Relaxed crystal structures

Ag2GeTeS2 (Cc), relaxed in r2SCAN:
{"group": "Cc", "cell": {"a": 12.508, "b": 7.223, "c": 6.644, "beta": 90.44}, "sites": [["Ag", "4a", 0.162, 0.3172, 0.97], ["Ag", "4a", 0.8684, 0.3697, 0.0182], ["Ge", "4a", 0.0016, 0.1515, 0.4778], ["S", "4a", -0.0012, 0.1403, 0.8369], ["S", "4a", 0.8571, 0.3035, 0.3907], ["Te", "4a", 0.1766, 0.3045, 0.3851]]}

Ag2GeTeS2 (Cmc21), relaxed in r2SCAN:
{"group": "Cmc2_1", "cell": {"a": 12.03, "b": 7.254, "c": 6.944}, "sites": [["Ag", "8b", 0.1771, 0.3521, 0.01], ["Ge", "4a", 0, 0.1846, 0.4496], ["Te", "4a", 0, 0.1604, 0.8327], ["S", "8b", 0.1566, 0.3232, 0.3722]]}

Ag2GeSeS2 (Cc), relaxed in r2SCAN:
{"group": "Cc", "cell": {"a": 12.036, "b": 7.141, "c": 6.522, "beta": 90.17}, "sites": [["Ag", "4a", 0.161, 0.335, 0.988], ["Ag", "4a", 0.8641, 0.3635, 0.0103], ["Ge", "4a", 0.0068, 0.157, 0.4741], ["S", "4a", 0.0038, 0.1384, 0.8356], ["S", "4a", 0.854, 0.3034, 0.3908], ["Se", "4a", 0.1714, 0.3055, 0.3909]]}
